Relaxed structures from a DFT study of HCHO adsorbed on a free monolayer of MoS2

They can include metastable forms and reference structures, such as a clean host or a free molecule. Learned potentials proposed many of the starting structures, and made any amorphous part.

A slab (CH2Mo16OS32), relaxed in r2SCAN+rVV10 with the first atom held:
52
Lattice="12.6927 0 0 -6.3464 10.9922 0 0 0 20" pbc="T T F"
S 1.587 0.916 5
S 4.761 0.915 5.001
S 7.933 0.915 5.001
S 11.108 0.916 5.003
S 0.001 3.664 5.002
S 3.173 3.665 5
S 6.347 3.664 5.001
S 9.521 3.665 5.001
S -1.585 6.412 5.002
S 1.587 6.412 5.002
S 4.759 6.412 5
S 7.935 6.412 5
S -3.173 9.161 5.002
S 0.001 9.16 5.003
S 3.174 9.16 5.003
S 6.348 9.161 5
Mo 0.003 1.832 6.558
Mo 3.174 1.832 6.555
Mo 6.346 1.832 6.556
Mo 9.519 1.833 6.555
Mo -1.585 4.58 6.557
Mo 1.588 4.58 6.558
Mo 4.76 4.58 6.556
Mo 7.934 4.58 6.556
Mo -3.173 7.329 6.557
Mo 0.001 7.328 6.558
Mo 3.174 7.327 6.557
Mo 6.347 7.327 6.554
Mo -4.759 10.077 6.558
Mo -1.586 10.076 6.557
Mo 1.587 10.077 6.557
Mo 4.762 10.075 6.557
S 1.591 0.916 8.113
S 4.759 0.917 8.112
S 7.933 0.917 8.112
S 11.105 0.918 8.109
S 0.002 3.664 8.113
S 3.175 3.663 8.112
S 6.347 3.664 8.111
S 9.519 3.664 8.111
S -1.586 6.412 8.113
S 1.588 6.412 8.113
S 4.762 6.412 8.111
S 7.933 6.412 8.111
S -3.174 9.161 8.114
S 0 9.161 8.113
S 3.175 9.16 8.113
S 6.35 9.156 8.11
H 4.932 9.979 10.631
O -5.967 10.82 11.033
C 5.53 10.768 11.133
H 11.305 0.512 11.733

A slab (CH2Mo16OS32), relaxed in r2SCAN+rVV10 with the first atom held:
52
Lattice="12.6927 0 0 -6.3464 10.9922 0 0 0 20" pbc="T T F"
S 1.587 0.916 5
S 4.758 0.916 4.997
S 7.932 0.915 4.998
S 11.104 0.915 4.998
S -0.001 3.665 4.997
S 3.173 3.664 5
S 6.345 3.665 4.998
S 9.518 3.664 4.998
S -1.587 6.413 4.997
S 1.586 6.413 5
S 4.758 6.412 5
S 7.931 6.412 4.997
S -3.174 9.161 4.998
S -0.001 9.161 4.999
S 3.172 9.16 5
S 6.346 9.16 5
Mo -0.003 1.833 6.552
Mo 3.175 1.832 6.555
Mo 6.345 1.832 6.552
Mo 9.518 1.832 6.553
Mo -1.588 4.581 6.553
Mo 1.586 4.58 6.554
Mo 4.759 4.58 6.555
Mo 7.932 4.58 6.553
Mo -3.174 7.328 6.551
Mo -0.001 7.329 6.554
Mo 3.172 7.328 6.555
Mo 6.345 7.328 6.555
Mo -4.76 10.075 6.555
Mo -1.587 10.078 6.555
Mo 1.585 10.076 6.555
Mo 4.758 10.077 6.555
S 1.583 0.918 8.106
S 4.763 0.917 8.11
S 7.931 0.917 8.109
S 11.104 0.917 8.109
S -0.002 3.665 8.108
S 3.173 3.664 8.111
S 6.346 3.663 8.109
S 9.518 3.665 8.108
S -1.589 6.413 8.108
S 1.585 6.412 8.11
S 4.759 6.412 8.11
S 7.933 6.412 8.109
S -3.172 9.156 8.108
S -0.002 9.161 8.111
S 3.171 9.161 8.11
S 6.346 9.16 8.11
H -4.596 9.982 10.614
O -2.812 10.834 11.034
C -4.007 10.772 11.124
H 1.758 0.509 11.724

A slab (CH2Mo16OS32), relaxed in r2SCAN+rVV10 with the first atom held:
52
Lattice="12.6927 0 0 -6.3464 10.9922 0 0 0 20" pbc="T T F"
S 1.587 0.916 5
S 4.759 0.916 5.001
S 7.931 0.916 5
S 11.106 0.916 5
S 0 3.665 5
S 3.173 3.664 5.001
S 6.345 3.664 5.001
S 9.519 3.665 5
S -1.587 6.412 5.001
S 1.586 6.412 5.001
S 4.759 6.412 5.001
S 7.932 6.412 5.001
S -3.173 9.16 5.001
S -0.001 9.16 5.001
S 3.172 9.16 5.001
S 6.346 9.16 5
Mo 0.001 1.833 6.555
Mo 3.172 1.832 6.557
Mo 6.345 1.832 6.556
Mo 9.518 1.833 6.554
Mo -1.587 4.58 6.556
Mo 1.586 4.58 6.556
Mo 4.759 4.58 6.557
Mo 7.933 4.58 6.556
Mo -3.174 7.328 6.556
Mo 0 7.328 6.557
Mo 3.173 7.327 6.557
Mo 6.346 7.328 6.556
Mo -4.76 10.077 6.556
Mo -1.587 10.076 6.556
Mo 1.586 10.077 6.556
Mo 4.76 10.076 6.555
S 1.586 0.916 8.112
S 4.759 0.916 8.112
S 7.933 0.916 8.111
S 11.106 0.918 8.105
S 0 3.664 8.112
S 3.172 3.664 8.112
S 6.346 3.664 8.112
S 9.519 3.664 8.111
S -1.587 6.412 8.111
S 1.586 6.412 8.112
S 4.76 6.412 8.112
S 7.933 6.412 8.111
S -3.174 9.16 8.111
S -0.001 9.161 8.112
S 3.172 9.16 8.111
S 6.347 9.16 8.111
H 4.797 10.021 10.692
H 9.617 0.113 10.865
C 4.331 10.923 11.144
O 11.277 0.656 11.886
